Relaxed point defects in AgNa3Y4Se2S6 (R-3m)

Each is one defect in a periodic cell, named by the atoms that it adds and removes. Nearby atoms may have rearranged, and its site needn't be the most stable one. Unless it was free, the lattice is the bulk crystal's, which may come from another functional.

Se in place of one Na atom (Ag4Na11S24Se9Y16, charge +1), loosely relaxed in r2SCAN:
64
Lattice="-8.028 -4.635 6.614 0 9.27 6.614 -8.028 4.635 -6.614" pbc="T T T"
S -6.125 3.631 -4.892
S -9.991 3.489 -4.809
S -8.022 6.971 -4.806
Y -12.045 2.319 -3.283
Y -8.085 2.282 -3.246
Se -7.995 4.635 -1.702
Na -6.061 10.348 -0.064
Na -4.051 0.004 -0.003
Na -14.042 3.44 -0.023
Na -10.032 3.447 -0.015
Na -5.995 3.499 -0.01
Na -8.027 6.957 -0.004
Ag -7.876 0.118 0.053
Ag -0.421 0.282 0.095
Ag -4.021 6.921 0.178
S -9.894 -1.014 1.74
Se -12.037 2.306 1.673
Se -4.006 2.324 1.679
Se -8.003 9.299 1.663
S -6.045 -1.133 1.787
S -8.012 2.344 1.807
S -14.011 5.829 1.809
S -10.06 5.833 1.811
S -5.995 5.811 1.791
S -2.023 5.817 1.78
S -4.012 9.23 1.794
S -12.026 9.28 1.803
Y -12.031 4.594 3.231
Y -7.954 -2.332 3.344
Y -6.011 1.171 3.306
Y -2.002 1.175 3.312
Y -10.029 1.251 3.341
Y -4.001 4.63 3.316
Y -8.024 4.668 3.3
Y -6.018 8.099 3.306
Y -9.998 8.153 3.263
Y -4.008 11.517 3.293
Y -14.03 1.263 3.354
S -12.034 -0.022 4.738
S -4.004 0.028 4.813
S -14.023 3.517 4.804
S -10.05 3.511 4.806
S -6.009 3.484 4.805
S -1.999 3.483 4.812
S -8.032 6.987 4.797
S -10.007 10.419 4.788
S -6.013 10.442 4.788
Se -8.039 0.005 4.92
Se -12.055 6.978 4.899
Se -4.007 6.963 4.929
Ag -4.012 2.32 6.431
Na -10.069 -1.095 6.611
Na -7.999 2.327 6.599
Na -10.013 5.713 6.552
Na -6.007 5.805 6.606
Na -1.989 5.816 6.592
Se -12.08 8.139 7.218
Se -8.052 4.669 8.266
Y -8.03 0.035 9.902
Y -10.026 3.463 9.914
Y -6.053 3.534 9.863
S -8.008 2.345 11.387
S -10.033 5.812 11.395
S -6.035 5.79 11.383

Se in place of one Na atom (Ag4Na11S24Se9Y16, charge +3), loosely relaxed in r2SCAN:
64
Lattice="-8.028 -4.635 6.614 0 9.27 6.614 -8.028 4.635 -6.614" pbc="T T T"
S -10.001 3.456 -4.79
S -8.003 6.928 -4.807
Y -10.025 5.813 -3.278
Y -6.02 5.857 -3.221
Se -7.987 4.588 -1.713
Na -6.042 10.317 -0.056
Na -10.007 3.49 -0.002
Na -5.965 3.52 0.004
Na -2.053 3.536 -0.001
Na -8.038 6.94 0.011
Ag -7.495 0.277 0.131
Ag -0.612 0.33 0.178
Ag -4.006 6.961 0.458
S -13.862 -0.988 1.455
Se -12.041 2.204 1.57
Se -3.999 2.289 1.688
Se -8.016 9.303 1.679
S -10.084 -1.131 1.755
S -8.014 2.286 1.798
S -14.014 5.771 1.811
S -10.096 5.796 1.837
S -6.018 5.78 1.789
S -2.005 5.775 1.792
S -12.059 9.26 1.845
S -3.997 9.293 1.791
S -6.004 -1.207 1.854
Y -10.013 1.154 3.33
Y -6.004 1.168 3.333
Y -12.046 4.598 3.285
Y -8.038 4.631 3.308
Y -4.021 4.625 3.313
Y -0.007 4.634 3.316
Y -10.003 8.111 3.271
Y -6.005 8.08 3.286
Y -11.973 11.569 3.282
Y -8.168 11.483 3.428
S -12.052 -0.017 4.744
S -6.019 10.465 4.749
S -3.998 -0.041 4.812
S -14.01 3.475 4.797
S -10.092 3.461 4.772
S -6.018 3.464 4.819
S -2.006 3.47 4.821
S -8.019 6.958 4.768
Se -8.024 -0.065 4.916
Se -4.001 6.958 4.927
S -10.06 10.391 4.858
Se -12.039 7.069 5.057
S -13.876 10.232 5.149
Ag -4.008 2.304 6.207
Na -8.038 2.308 6.596
Na -9.968 5.763 6.575
Na -6.007 5.773 6.587
Na -2.004 5.785 6.6
Se -12.486 9.233 6.583
Na -4.022 9.257 6.604
Na -6.033 -1.053 6.663
Se -7.995 4.655 8.308
Y -6.036 3.397 9.823
Y -8.169 7.044 9.752
Y -10.016 3.437 9.903
Y -11.98 6.935 9.929
S -8 2.317 11.38
S -9.983 5.804 11.389

Se in place of one Na atom (Ag4Na11S24Se9Y16, charge -1), relaxed in r2SCAN:
64
Lattice="-8.028 -4.635 6.614 0 9.27 6.614 -8.028 4.635 -6.614" pbc="T T T"
S -10.042 3.519 -4.778
S -8.049 6.98 -4.801
S -6.214 3.423 -4.637
Y -6.083 5.812 -3.298
Y -8.131 2.322 -3.201
S -10.083 1.24 -1.753
Se -8.075 4.689 -1.613
Ag -7.971 0.597 -0.16
Ag -4.524 6.683 -0.162
Ag -14.378 0.009 0.002
Na -3.975 0.056 -0.023
Na -2.021 3.429 -0.041
Na -10.105 3.505 0.026
Na -6.011 3.497 -0.035
Na -8.156 7.026 0.02
Na -6.152 10.399 0.041
Ag -12.043 6.556 0.107
Se -12.079 2.25 1.666
Se -4.037 2.357 1.681
S -6.013 -1.108 1.828
S -8.048 2.382 1.822
S -6.041 5.842 1.807
S -2.073 5.82 1.79
S -10.096 5.871 1.836
S -4.093 9.188 1.795
S -12.029 9.274 1.843
Se -8.133 9.262 1.791
S -9.694 -0.851 1.999
Y -12.11 4.597 3.188
Y -3.978 -2.265 3.257
Y -6.045 1.191 3.305
Y -2.004 1.181 3.288
Y -8.046 4.702 3.294
Y -4.038 4.667 3.318
Y -0.074 4.662 3.278
Y -2.047 8.133 3.306
Y -7.989 -2.316 3.373
Y -10.091 1.317 3.435
Y -6.065 8.155 3.355
Y -10.122 8.134 3.54
S -12.069 0.012 4.776
S -4.033 0.067 4.809
S -14.088 3.491 4.798
S -6.057 3.512 4.783
S -2.052 3.501 4.794
S -10.077 3.561 4.773
Se -12.336 6.83 4.774
S -8.038 6.953 4.829
S -6.001 10.485 4.778
Se -8.038 0.043 4.965
Se -4.033 6.977 4.956
Na -10.155 5.47 6.539
Na -6.033 -1.175 6.608
Na -8.084 2.349 6.612
Na -6.031 5.839 6.631
Na -2.003 5.841 6.639
Se -11.15 7.93 6.941
Se -8.105 4.706 8.249
S -6.073 1.16 8.314
Y -11.953 7.014 9.63
Y -6.102 3.496 9.776
S -8.061 2.338 11.339
S -5.987 5.845 11.279
S -10.094 5.858 11.285

Se in place of one Na atom (Ag4Na11S24Se9Y16, charge -3), loosely relaxed in r2SCAN:
64
Lattice="-8.028 -4.635 6.614 0 9.27 6.614 -8.028 4.635 -6.614" pbc="T T T"
S -10.131 3.467 -4.761
S -8.03 6.967 -4.812
Y -8.026 9.296 -3.285
Y -12.04 2.162 -2.978
S -9.568 1.463 -1.837
Se -7.998 4.668 -1.75
Na -6.042 3.436 -0.064
Na -9.993 3.543 0.012
Na -8.072 6.955 -0.013
Na -6.078 10.319 0.045
Na -10.139 10.355 0.098
Ag -15.206 0.32 0.211
Ag -8.819 0.311 0.214
Ag -12.039 6.428 0.251
Se -12.046 2.24 1.605
Se -4.013 2.33 1.643
Se -8.1 9.187 1.73
S -5.931 -1.165 1.844
S -13.938 -1.144 1.764
S -10.148 -1.138 1.755
S -8.023 2.335 1.803
S -6.028 5.801 1.834
S -2.003 5.795 1.83
S -14.07 5.853 1.847
S -10.015 5.852 1.849
S -4.014 9.155 1.808
S -12.041 9.227 1.936
Y -7.965 11.663 3.041
Y -12.043 4.574 3.139
Y -6.015 1.132 3.275
Y -2.011 1.134 3.275
Y -14.001 1.162 3.284
Y -10.084 1.162 3.276
Y -4.015 4.63 3.292
Y -8.029 4.661 3.334
Y -4.012 11.545 3.279
Y -6.065 8.12 3.361
Y -13.917 8.221 3.732
Y -10.166 8.218 3.734
S -5.983 10.453 4.726
S -6.482 -3.162 4.765
S -12.039 -0.005 4.806
S -14.066 3.416 4.785
S -10.02 3.417 4.781
S -6.015 3.462 4.77
S -2.011 3.464 4.767
Se -8.061 0.034 4.859
S -4.013 0.074 4.867
S -8.005 6.906 4.888
Se -4.013 6.926 4.95
Se -12.043 6.431 4.999
Se -12.044 9.353 5.498
Ag -12.041 2.629 6.378
Na -10.011 -1.214 6.538
Na -6.063 -1.083 6.625
Na -8.002 2.319 6.6
Na -4.013 9.256 6.606
Na -9.983 5.684 6.662
Na -5.916 5.717 6.714
Se -7.957 4.552 8.342
Y -8.098 7.03 9.649
Y -9.99 3.482 9.972
S -10.071 5.815 11.333
S -8.049 2.269 11.496

Se in place of one Na atom (Ag4Na11S24Se9Y16, charge +2, atomic moments summing to 0.7 μB), relaxed in r2SCAN:
64
Lattice="-8.028 -4.635 6.614 0 9.27 6.614 -8.028 4.635 -6.614" pbc="T T T"
S -10.011 3.449 -4.794
S -8.009 6.925 -4.797
Y -10.029 5.797 -3.272
Se -7.978 4.594 -1.722
Na -14.043 3.534 0.048
Na -9.988 3.45 0.016
Na -5.973 3.511 0.004
Na -2.044 3.542 0.005
Na -8.027 6.942 0.011
Ag -7.59 0.218 0.085
Ag -0.634 0.336 0.178
Ag -3.996 6.984 0.326
S -13.978 -0.98 1.547
Se -12.008 2.339 1.701
Se -3.997 2.293 1.693
Se -8.013 9.308 1.668
S -10.065 -1.132 1.774
S -7.99 2.276 1.802
S -14.018 5.755 1.776
S -10.036 5.783 1.787
S -5.989 5.788 1.788
S -2.007 5.789 1.788
S -12.045 9.272 1.845
S -3.994 9.291 1.79
S -6.026 -1.211 1.857
Y -14.03 7.987 3.211
Y -5.999 1.15 3.341
Y -10.014 1.178 3.326
Y -16.044 4.642 3.31
Y -12.004 4.621 3.298
Y -8.023 4.64 3.308
Y -4.006 4.625 3.313
Y -10.005 8.07 3.272
Y -6.01 8.097 3.272
Y -11.982 11.58 3.298
Y -14.02 1.26 3.394
Y -8.16 11.486 3.408
S -6.021 10.469 4.746
S -12.046 -0.016 4.761
S -3.994 -0.036 4.832
S -14.021 3.487 4.821
S -10.029 3.461 4.807
S -5.997 3.461 4.818
S -2 3.461 4.819
S -7.994 6.97 4.786
S -10.059 10.385 4.828
Se -8.017 -0.054 4.926
Se -12.004 6.904 4.895
Se -3.998 6.966 4.911
S -13.985 10.224 5.076
Ag -3.998 2.285 6.31
Na -14.039 5.706 6.545
Na -8.027 2.314 6.599
Na -9.984 5.808 6.585
Na -5.997 5.791 6.595
Na -2.005 5.776 6.589
Se -12.685 9.244 6.603
Na -4.036 9.264 6.611
Se -7.981 4.658 8.319
Y -8.164 7.036 9.795
Y -10.009 3.451 9.898
Y -11.977 6.942 9.917
S -8.002 2.321 11.378
S -10.006 5.802 11.395

Se in place of one Na atom (Ag4Na11S24Se9Y16, charge -2, atomic moments summing to 0.7 μB), relaxed in r2SCAN:
64
Lattice="-8.028 -4.635 6.614 0 9.27 6.614 -8.028 4.635 -6.614" pbc="T T T"
S -5.99 3.467 -4.856
S -8.057 6.967 -4.83
S -10.111 3.454 -4.749
Y -12.042 2.196 -3.073
S -9.701 1.413 -1.796
Se -7.992 4.679 -1.737
Na -5.997 3.507 -0.05
Na -4.013 -0.007 0.016
Na -9.975 3.543 0.004
Na -8.026 6.949 0.009
Na -10.099 10.368 0.089
Na -6.151 10.383 0.062
Ag -15.445 0.267 0.192
Ag -8.631 0.262 0.191
Ag -12.04 6.515 0.175
Se -12.042 2.215 1.53
Se -4.013 2.338 1.671
S -10.065 -1.168 1.756
S -7.998 2.332 1.785
S -14.064 5.858 1.822
S -10.02 5.859 1.822
Se -8.099 9.195 1.762
S -4.014 9.191 1.839
S -5.946 -1.181 1.863
S -6.032 5.801 1.863
S -1.996 5.8 1.861
S -12.041 9.222 1.924
Y -12.042 4.538 3.069
Y -14.024 1.14 3.227
Y -10.06 1.139 3.225
Y -7.977 11.64 3.164
Y -6.017 1.137 3.291
Y -2.009 1.138 3.293
Y -4.013 4.646 3.319
Y -8.021 4.652 3.327
Y -0.005 4.653 3.326
Y -6.057 8.108 3.374
Y -1.97 8.107 3.374
Y -13.941 8.159 3.636
Y -10.14 8.157 3.636
S -12.041 0.001 4.732
S -14.058 3.407 4.738
S -10.025 3.407 4.737
S -6.354 -3.222 4.815
S -6.015 3.456 4.79
S -2.01 3.456 4.79
S -5.991 10.446 4.752
Se -8.063 0.045 4.878
S -4.013 0.059 4.861
S -8.017 6.922 4.889
Se -12.042 6.378 5.01
Se -4.014 6.934 4.975
Se -12.04 8.952 5.539
Ag -12.042 3.133 6.346
Na -10.056 -1.125 6.563
Na -6.081 -1.091 6.618
Na -8.028 2.315 6.623
Na -9.906 5.746 6.677
Na -5.958 5.732 6.703
Se -7.957 4.56 8.377
Y -8.08 7.006 9.779
Y -12.04 6.945 9.894
S -10.063 5.809 11.368
S -8.037 2.287 11.502

Se in place of one Y atom (Ag4Na12S24Se9Y15, charge +1), relaxed in r2SCAN:
64
Lattice="-8.028 -4.635 6.614 0 9.27 6.614 -8.028 4.635 -6.614" pbc="T T T"
S -10.059 3.465 -4.763
S -6.031 3.463 -4.801
S -8.033 6.946 -4.8
Y -6.029 5.78 -3.284
Se -8.049 4.611 -1.68
Ag -8.026 0.687 -0.15
Na -3.967 -0.014 0.02
Na -6.035 3.454 -0.011
Na -2.008 3.458 -0.013
Na -8.13 6.948 -0.021
Na -10.006 3.486 0.067
Ag -15.534 0.279 0.176
Ag -12.016 6.288 0.221
Se -12.066 2.311 1.691
Se -4.034 2.332 1.687
Se -8.024 9.238 1.685
S -10.038 -1.156 1.817
S -6.027 -1.182 1.808
S -8.035 2.301 1.794
S -14.058 5.793 1.801
S -10.053 5.786 1.798
S -2.059 5.803 1.794
S -4.025 9.232 1.802
S -12.068 9.281 1.825
S -6.181 5.69 1.92
Y -6.082 1.109 3.206
Y -10.11 8.08 3.205
Y -4.034 -2.323 3.321
Y -2.017 1.148 3.298
Y -10.019 1.187 3.306
Y -11.996 4.626 3.329
Y -3.923 4.636 3.311
Y -0.018 4.646 3.312
Y -1.991 8.115 3.328
Y -5.969 8.172 3.29
Y -8.057 11.581 3.284
Se -7.744 4.804 3.411
S -6.21 3.646 4.698
S -7.976 6.688 4.7
S -12.053 -0.002 4.834
S -4.059 0.06 4.808
S -14.058 3.46 4.83
S -10.016 3.491 4.799
S -2.042 3.463 4.8
S -10.016 10.356 4.8
S -6.035 10.398 4.81
Se -8.024 0.009 4.93
Se -4.032 6.946 4.926
Se -12.034 6.954 4.932
Ag -11.961 2.364 6.077
Na -6.053 -1.168 6.626
Na -8.117 2.321 6.614
Na -10.075 5.728 6.624
Na -14.056 5.797 6.603
Na -2.005 5.81 6.615
Na -11.978 9.247 6.638
Na -5.982 5.813 6.69
Se -8.031 4.63 8.29
Y -6.04 3.47 9.935
Y -12.004 6.955 9.911
Y -8.056 6.951 9.913
S -8.029 2.305 11.408
S -10.043 5.791 11.407
S -6.049 5.783 11.438

Se in place of one Y atom (Ag4Na12S24Se9Y15, charge -1), loosely relaxed in r2SCAN:
64
Lattice="-8.028 -4.635 6.614 0 9.27 6.614 -8.028 4.635 -6.614" pbc="T T T"
S -10.017 3.495 -4.784
S -6.02 3.465 -4.806
S -8.012 6.957 -4.79
Y -8.034 2.315 -3.262
Y -10.028 5.826 -3.276
S -9.897 8.112 -1.817
Se -7.998 4.653 -1.669
Na -4.024 0.035 0.038
Na -2.018 3.51 0.038
Na -10.086 3.614 -0.01
Na -5.953 3.586 0.019
Na -10.076 10.33 0.034
Na -8.055 6.89 0.099
Ag -11.99 7.095 0.24
Ag -4.694 7.191 0.207
Ag -8.055 13.311 0.173
Se -12.04 2.308 1.636
S -10.251 5.996 1.614
S -8.1 2.202 1.722
Se -4.03 2.345 1.715
Se -7.995 9.288 1.701
S -10.043 -1.192 1.78
S -14.11 5.822 1.828
S -4.008 9.254 1.798
S -6.062 -1.057 1.859
S -5.933 5.754 1.863
S -1.968 5.81 1.855
S -12.047 9.372 1.901
Y -12.04 4.723 3.121
Y -8.014 -2.288 3.315
Y -4.063 -2.253 3.319
Y -10.125 1.015 3.273
Y -14.053 1.167 3.279
Se -8.19 3.873 3.269
Y -6.056 8.01 3.35
Y -10.014 8.082 3.295
Y -3.995 11.545 3.315
Y -3.969 4.636 3.401
Y -6.015 1.286 3.451
S -9.974 3.441 4.632
S -12.064 -0.02 4.775
S -4 0.001 4.785
S -13.924 3.479 4.775
S -8.048 6.961 4.814
S -6.007 10.444 4.827
S -10.033 10.461 4.833
Se -8.076 0.051 4.95
Se -12.043 6.924 4.916
Se -3.972 6.993 4.98
S -5.536 3.336 5.167
Ag -8.027 9.189 6.053
Na -6.049 -1.144 6.595
Na -7.917 2.378 6.604
Na -14.017 5.783 6.625
Na -9.973 5.834 6.564
Na -6.049 5.797 6.566
Na -12.067 9.268 6.569
Se -8.026 4.667 8.295
Y -8.022 0.012 9.917
Y -10.021 3.479 9.922
Y -6.005 3.524 9.915
S -8.004 2.352 11.443
S -10.026 5.799 11.409
S -6.044 5.811 11.425

Se in place of one Y atom (Ag4Na12S24Se9Y15, charge -3), loosely relaxed in r2SCAN:
64
Lattice="-8.028 -4.635 6.614 0 9.27 6.614 -8.028 4.635 -6.614" pbc="T T T"
S -9.992 3.502 -4.876
S -6.016 3.51 -4.872
S -8.001 6.932 -4.873
Se -8.009 4.636 -1.732
Ag -16.031 0.03 0.023
Na -13.982 3.522 -0.04
Na -8.026 6.882 0.049
Na -10.039 10.384 -0.023
Na -9.915 3.525 0.084
Na -6.077 3.506 0.056
Ag -3.997 6.942 0.797
S -10.319 6.017 1.55
S -7.99 1.935 1.551
Se -12.008 2.329 1.62
Se -3.992 2.332 1.635
Se -7.989 9.281 1.629
S -5.983 -1.2 1.842
S -5.98 5.815 1.825
S -1.93 5.805 1.833
S -12.063 9.323 1.833
S -3.96 9.315 1.849
S -10.019 -1.159 1.872
S -14.052 5.812 1.856
Y -11.956 4.661 3.243
Y -9.996 8.075 3.247
Y -12.015 -2.283 3.284
Y -7.998 -2.282 3.299
Y -14.007 1.18 3.29
Y -6.049 1.214 3.255
Y -1.99 1.165 3.269
Y -9.992 1.257 3.323
Y -16.013 4.63 3.288
Y -4.046 4.63 3.3
Y -13.996 8.126 3.316
Y -6.042 8.075 3.312
Y -8.004 11.597 3.261
Se -9.16 3.861 4.366
S -12.076 -0.077 4.746
S -3.972 -0.022 4.709
S -1.936 3.475 4.724
S -10.028 10.477 4.705
S -5.977 10.483 4.717
S -14.139 3.463 4.751
S -5.71 3.332 4.923
Se -11.985 6.943 4.937
Se -3.99 6.959 4.934
S -8.012 7.293 4.926
Se -8.009 0.016 4.954
S -11.083 3.021 5.146
Ag -3.862 2.324 6.386
Ag -7.942 9.43 6.352
Na -6.096 5.77 6.501
Na -10.05 -1.128 6.573
Na -7.761 2.354 6.585
Na -13.984 5.745 6.573
Na -9.873 5.953 6.584
Na -11.917 9.282 6.589
Na -4.054 9.284 6.59
Se -8.01 4.635 8.31
Y -10 3.49 9.947
Y -3.999 6.959 9.892
S -7.991 2.349 11.432
S -9.979 5.79 11.434
S -6.022 5.786 11.442

Se in place of one Y atom (Ag4Na12S24Se9Y15, charge -5), loosely relaxed in r2SCAN:
64
Lattice="-8.028 -4.635 6.614 0 9.27 6.614 -8.028 4.635 -6.614" pbc="T T T"
S -9.983 3.505 -4.797
S -6.024 3.482 -4.825
S -8.018 6.939 -4.824
Y -11.997 2.34 -3.29
Y -8.006 2.305 -3.286
Y -10.027 5.809 -3.283
Se -8.025 4.627 -1.678
Na -11.824 0.005 0.007
Na -4.02 0.023 0.014
Na -13.931 3.665 0.015
Na -10.022 10.414 0.016
Ag -15.499 0.316 0.145
Na -6.086 3.465 0.099
Na -8.081 6.893 0.088
Ag -4.481 6.688 0.391
Na -9.723 3.639 0.466
S -7.915 1.677 1.413
S -10.539 6.21 1.401
Se -12.074 2.294 1.643
Se -3.966 2.339 1.661
Se -7.987 9.292 1.655
S -10.028 -1.165 1.862
S -5.938 -1.228 1.864
S -14.046 5.807 1.87
S -6.045 5.777 1.926
S -1.969 5.808 1.908
S -3.975 9.291 1.903
S -12.067 9.37 1.864
Y -11.971 -2.297 3.292
Y -8.03 -2.253 3.256
Y -6.055 1.223 3.261
Se -9.023 4.064 3.311
Y -4.026 4.644 3.324
Y -16.006 4.682 3.294
Y -10.001 8.042 3.256
Y -13.997 8.078 3.271
Y -6.02 8.095 3.322
Y -13.985 1.189 3.358
Y -9.954 1.431 3.381
Y -11.77 4.57 3.376
S -3.999 0.006 4.723
S -1.932 3.495 4.735
S -10.022 10.435 4.723
S -5.961 10.476 4.736
S -12.074 -0.089 4.764
S -14.136 3.482 4.752
S -5.823 3.391 4.885
S -8.002 7.18 4.888
Se -7.99 0.019 4.954
Se -12.005 6.968 4.958
Se -3.976 6.974 4.97
S -10.897 2.974 5.484
Na -8.176 2.534 6.333
Na -9.898 5.542 6.321
Ag -4.156 2.469 6.422
Ag -7.945 9.087 6.419
Na -6.056 5.764 6.527
Na -10.038 -1.081 6.594
Na -13.942 5.678 6.59
Se -8.009 4.644 8.289
Y -10.004 3.49 9.93
S -7.985 2.368 11.432
S -9.962 5.802 11.43
S -6.024 5.795 11.427

Se in place of one Y atom (Ag4Na12S24Se9Y15, charge -2, atomic moments summing to 0.8 μB), loosely relaxed in r2SCAN:
64
Lattice="-8.028 -4.635 6.614 0 9.27 6.614 -8.028 4.635 -6.614" pbc="T T T"
S -9.998 3.494 -4.851
S -6.018 3.498 -4.867
S -8.003 6.94 -4.858
Se -8.017 4.637 -1.738
Na -4.031 0.011 -0.017
Na -6.064 3.525 0.043
Na -7.982 6.896 0.024
Ag -16.018 0.056 0.057
Na -9.927 3.516 0.057
Ag -4.049 6.931 0.762
S -7.982 1.947 1.524
S -10.301 6.014 1.516
Se -12.007 2.333 1.622
Se -4.002 2.336 1.634
Se -7.995 9.276 1.624
S -10.018 -1.161 1.841
S -5.996 -1.183 1.818
S -14.039 5.804 1.835
S -1.947 5.804 1.825
S -12.046 9.307 1.821
S -3.964 9.318 1.839
S -6.008 5.794 1.853
Y -11.944 4.657 3.249
Y -9.989 8.08 3.245
Y -12.025 -2.284 3.299
Y -8.005 -2.283 3.305
Y -14.004 1.174 3.292
Y -9.987 1.237 3.296
Y -6.031 1.203 3.262
Y -1.997 1.179 3.264
Y -16.023 4.641 3.292
Y -4.032 4.632 3.297
Y -14.009 8.114 3.303
Y -6.033 8.088 3.295
Y -7.997 11.584 3.259
Se -9.125 3.917 4.231
S -3.98 -0.008 4.737
S -14.111 3.475 4.735
S -10.017 10.453 4.732
S -12.068 -0.058 4.754
S -1.953 3.471 4.758
S -5.996 10.465 4.761
Se -8.014 0.034 4.942
S -5.703 3.322 4.95
Se -11.988 6.945 4.923
Se -3.997 6.96 4.931
S -8.002 7.304 4.953
S -10.951 3.025 5.146
Ag -3.902 2.339 6.457
Na -6.064 5.766 6.527
Ag -7.952 9.34 6.462
Na -10.051 -1.122 6.572
Na -5.978 -1.12 6.588
Na -7.827 2.355 6.587
Na -13.992 5.755 6.57
Na -2.006 5.768 6.591
Na -9.902 5.933 6.581
Na -11.962 9.274 6.597
Se -8.014 4.644 8.295
Y -10.003 3.482 9.941
Y -3.997 6.962 9.9
S -7.991 2.349 11.428
S -9.985 5.791 11.429
S -6.017 5.788 11.42

Se in place of one Y atom (Ag4Na12S24Se9Y15, charge -4, atomic moments summing to 0.7 μB), loosely relaxed in r2SCAN:
64
Lattice="-8.028 -4.635 6.614 0 9.27 6.614 -8.028 4.635 -6.614" pbc="T T T"
S -9.979 3.501 -4.824
S -6.021 3.491 -4.836
S -8.007 6.94 -4.839
Y -12.005 2.336 -3.317
Y -8.01 2.311 -3.296
Y -10.023 5.803 -3.304
Se -8.015 4.637 -1.695
Na -11.871 -0.001 0.016
Na -4.022 0.016 -0.008
Na -13.964 3.617 0.012
Na -10.023 10.411 0.002
Ag -15.63 0.235 0.096
Na -6.072 3.491 0.075
Na -8.04 6.898 0.074
Na -9.874 3.572 0.231
Ag -4.315 6.774 0.47
S -7.943 1.809 1.463
S -10.441 6.124 1.456
Se -3.969 2.335 1.649
Se -12.052 2.311 1.653
Se -7.989 9.291 1.656
S -5.96 -1.221 1.839
S -12.063 9.345 1.845
S -10.025 -1.162 1.855
S -14.04 5.796 1.857
S -6.02 5.784 1.89
S -1.971 5.8 1.88
S -3.987 9.285 1.886
Y -11.987 -2.291 3.296
Y -8.02 -2.268 3.265
Y -13.996 1.183 3.333
Y -6.036 1.205 3.255
Y -4.036 4.626 3.332
Y -16.009 4.663 3.297
Y -14 8.086 3.272
Y -10.003 8.06 3.261
Y -6.04 8.081 3.338
Y -9.957 1.357 3.354
Y -11.84 4.605 3.353
Se -9.079 4.034 3.58
S -3.979 -0.016 4.729
S -1.927 3.483 4.739
S -10.034 10.46 4.73
S -5.964 10.479 4.738
S -12.061 -0.056 4.764
S -14.103 3.478 4.761
Se -7.987 0.016 4.941
S -5.782 3.343 4.911
S -8.023 7.226 4.923
Se -12.007 6.972 4.95
Se -3.984 6.962 4.96
S -10.79 3.041 5.407
Ag -4.073 2.408 6.447
Na -8.081 2.461 6.427
Ag -7.953 9.196 6.437
Na -9.953 5.681 6.454
Na -6.059 5.762 6.532
Na -10.046 -1.096 6.566
Na -13.98 5.728 6.592
Se -8.013 4.638 8.289
Y -10.014 3.48 9.925
S -7.992 2.358 11.427
S -9.976 5.792 11.422
S -6.025 5.787 11.423

Na in place of one S atom (Ag4Na13S23Se8Y16, charge +1), loosely relaxed in r2SCAN:
64
Lattice="-8.028 -4.635 6.614 0 9.27 6.614 -8.028 4.635 -6.614" pbc="T T T"
S -10.041 3.512 -4.832
S -6.037 3.536 -4.81
S -8.036 6.978 -4.823
Y -8.046 2.352 -3.31
Y -8.012 9.285 -3.272
Se -8.019 4.695 -1.713
Na -5.267 7.674 -0.231
Na -4.093 0.007 -0.006
Na -1.944 3.326 -0.018
Na -10.008 3.485 -0.042
Na -6.047 3.487 -0.025
Na -8.364 6.941 0.015
Ag -0.396 0.217 0.094
Se -12.066 2.357 1.617
Se -8.017 9.287 1.636
S -10.045 -1.157 1.748
Se -4.03 2.346 1.651
S -6.049 -1.125 1.784
S -8.019 2.344 1.768
S -14.063 5.829 1.773
S -10.078 5.806 1.795
S -1.978 5.792 1.847
S -6.054 5.851 1.808
S -12.064 9.274 1.793
S -4.063 9.281 1.8
Y -10.029 1.18 3.149
Y -14.071 1.184 3.224
Y -12.065 4.68 3.212
Y -8.036 -2.295 3.274
Y -6.038 1.192 3.276
Y -2.025 1.19 3.286
Y -8.043 4.66 3.259
Y -4.038 4.657 3.277
Y -10.067 8.143 3.293
Y -4.05 11.601 3.276
Y -6.057 8.151 3.358
S -12.061 0.042 4.739
S -10.085 3.498 4.74
S -4.039 0.045 4.792
S -6.007 3.499 4.788
S -2.04 3.51 4.767
S -8.063 6.977 4.807
S -10.029 10.439 4.765
S -6.043 10.463 4.786
Se -8.074 0.042 4.887
Se -12.076 6.95 4.901
Se -4.031 6.97 4.914
Ag -10.793 1.612 6.24
Ag -4.324 2.145 6.521
Na -6.046 -1.137 6.568
Na -7.851 2.384 6.586
Na -10.1 5.759 6.589
Na -5.986 5.765 6.623
Na -2.034 5.811 6.593
Na -14.175 6.142 6.634
Na -12.066 9.3 6.566
Ag -8.034 8.8 6.718
Se -8.061 4.662 8.269
Y -10.048 3.511 9.916
Y -6.048 3.517 9.906
Y -4.022 6.956 9.907
S -8.055 2.349 11.386
S -10.043 5.801 11.407
S -6.051 5.823 11.386
